Relaxed surfaces of Ag3Au5Pt4 (P-62m)

Miller indices refer to the conventional cell with roughly a = 4.9 Å, c = 9.6 Å. A slab's termination, or an adsorbate's site, needn't be the most stable one. Unless it was free, the lattice is the bulk crystal's, which may come from another functional.

A (0001) slab (Ag3Au5Pt4), relaxed in RPBE with the first 6 atoms held:
12
Lattice="4.9814 0 0 -2.4907 4.314 0 0 0 21.7143" pbc="T T F"
Au 1.667 0 5.885
Au -0.834 1.444 5.885
Au 1.657 2.87 5.885
Au 0 0 8.423
Pt 2.491 1.438 8.405
Pt 0 2.876 8.405
Ag 1.688 0 10.829
Ag -0.844 1.462 10.829
Ag 1.647 2.852 10.829
Pt 2.491 1.438 13.21
Pt 0 2.876 13.21
Au 0 0 13.307

A (0001) slab with OH added as an adsorbate (Ag9Au15HOPt12), relaxed in RPBE with the first 18 atoms held:
38
Lattice="0 8.6281 0 -7.4721 4.314 0 0 0 21.7143" pbc="T T F"
Au -0.834 1.444 5.885
Au -3.324 2.87 5.885
Au -5.805 4.314 5.885
Au -0.823 4.314 5.885
Au -3.324 5.758 5.885
Au -5.815 7.184 5.885
Au -0.834 7.184 5.885
Au -3.314 8.628 5.885
Au -5.815 10.072 5.885
Au 0 0 8.423
Pt -2.491 1.438 8.405
Pt -4.981 2.876 8.405
Pt 0 2.876 8.405
Au -2.491 4.314 8.423
Pt -4.981 5.752 8.405
Pt 0 5.752 8.405
Pt -2.491 7.19 8.405
Au -4.981 8.628 8.423
Ag -3.336 2.855 10.825
Ag -5.79 4.315 10.824
Ag -3.337 5.778 10.819
Ag -0.847 7.165 10.818
Ag -3.294 8.628 10.82
Ag -5.826 10.087 10.825
Ag -0.841 1.481 10.855
Ag -0.793 4.301 10.855
Ag -5.848 7.161 10.857
Pt -4.984 2.878 13.212
Pt -4.956 5.74 13.203
Pt -0.001 5.784 13.212
Pt -2.487 7.191 13.21
Pt -2.513 10.05 13.203
Au -2.511 4.325 13.306
Pt -7.466 7.197 13.347
Au -4.962 8.645 13.309
Au -7.47 12.923 13.305
O -0.017 2.841 15.356
H -7.441 8.084 15.651

A (0001) slab with OH added as an adsorbate (Ag9Au15HOPt12), relaxed in RPBE with the first 18 atoms held:
38
Lattice="0 8.6281 0 -7.4721 4.314 0 0 0 21.7143" pbc="T T F"
Au 0 0 5.904
Au -2.491 4.314 5.904
Au -4.981 8.628 5.904
Pt -2.491 1.438 5.997
Pt -4.981 2.876 5.997
Pt 0 2.876 5.997
Pt -4.981 5.752 5.997
Pt 0 5.752 5.997
Pt -2.491 7.19 5.997
Ag -0.848 1.469 8.38
Ag -3.339 2.845 8.38
Ag -5.776 4.314 8.38
Ag -0.795 4.314 8.38
Ag -3.339 5.783 8.38
Ag -5.829 7.159 8.38
Ag -0.848 7.159 8.38
Ag -3.285 8.628 8.38
Ag -5.829 10.097 8.38
Au -2.492 4.314 10.775
Pt -4.981 5.76 10.78
Pt -2.485 7.196 10.812
Au -5.006 8.628 10.759
Au -0.006 8.628 10.8
Pt -2.485 10.06 10.812
Pt -4.981 11.496 10.78
Pt -0.021 2.848 10.865
Pt -0.021 5.78 10.865
Au -5.659 4.314 13.23
Au -3.275 8.628 13.246
Au -3.24 2.866 13.33
Au -0.745 4.314 13.32
Au -3.24 5.762 13.33
Au -0.724 1.501 13.426
Au -0.724 7.127 13.426
Au -5.713 7.191 13.359
Au -5.713 10.065 13.359
O -0.832 8.628 15.17
H -7.439 4.314 15.619

A (0001) slab with OH added as an adsorbate (Ag9Au15HOPt12), relaxed in RPBE with the first 18 atoms held:
38
Lattice="0 8.6281 0 -7.4721 4.314 0 0 0 21.7143" pbc="T T F"
Au -0.834 1.444 5.885
Au -3.324 2.87 5.885
Au -5.805 4.314 5.885
Au -0.823 4.314 5.885
Au -3.324 5.758 5.885
Au -5.815 7.184 5.885
Au -0.834 7.184 5.885
Au -3.314 8.628 5.885
Au -5.815 10.072 5.885
Au 0 0 8.423
Pt -2.491 1.438 8.405
Pt -4.981 2.876 8.405
Pt 0 2.876 8.405
Au -2.491 4.314 8.423
Pt -4.981 5.752 8.405
Pt 0 5.752 8.405
Pt -2.491 7.19 8.405
Au -4.981 8.628 8.423
Ag -3.329 2.844 10.843
Ag -5.779 4.314 10.81
Ag -0.798 4.304 10.843
Ag -3.347 5.796 10.795
Ag -0.847 7.161 10.81
Ag -5.827 10.092 10.818
Ag -0.848 1.468 10.879
Ag -5.854 7.17 10.856
Ag -3.282 8.655 10.856
Au -2.517 4.359 13.25
Pt -4.959 5.725 13.2
Pt -2.478 7.157 13.201
Pt -7.467 10.048 13.21
Pt -4.969 11.491 13.211
Pt -7.391 7.178 13.328
Au -4.973 8.613 13.266
Pt -2.521 9.989 13.327
Au -7.422 12.854 13.262
O -1.215 2.11 14.949
H -1.662 2.884 15.339

A (0001) slab with O2H added as an adsorbate (Ag9Au15HO2Pt12), relaxed in RPBE with the first 18 atoms held:
39
Lattice="0 8.6281 0 -7.4721 4.314 0 0 0 21.7143" pbc="T T F"
Au -0.834 1.444 5.885
Au -3.324 2.87 5.885
Au -5.805 4.314 5.885
Au -0.823 4.314 5.885
Au -3.324 5.758 5.885
Au -5.815 7.184 5.885
Au -0.834 7.184 5.885
Au -3.314 8.628 5.885
Au -5.815 10.072 5.885
Au 0 0 8.423
Pt -2.491 1.438 8.405
Pt -4.981 2.876 8.405
Pt 0 2.876 8.405
Au -2.491 4.314 8.423
Pt -4.981 5.752 8.405
Pt 0 5.752 8.405
Pt -2.491 7.19 8.405
Au -4.981 8.628 8.423
Ag -3.334 2.856 10.822
Ag -5.787 4.315 10.821
Ag -3.337 5.779 10.817
Ag -0.847 7.165 10.816
Ag -3.292 8.628 10.817
Ag -5.826 10.089 10.822
Ag -0.841 1.482 10.853
Ag -0.792 4.303 10.857
Ag -5.842 7.163 10.853
Pt -4.961 5.742 13.206
Pt -0.003 5.779 13.205
Pt -2.494 7.191 13.209
Pt -2.511 10.054 13.205
Pt -4.984 11.504 13.21
Au -2.515 4.326 13.301
Au -4.966 8.641 13.3
Au 0.001 8.606 13.299
Pt -0.009 2.875 13.363
O -7.33 7.3 15.393
O -0.987 2.475 16.107
H -0.714 1.548 16.279
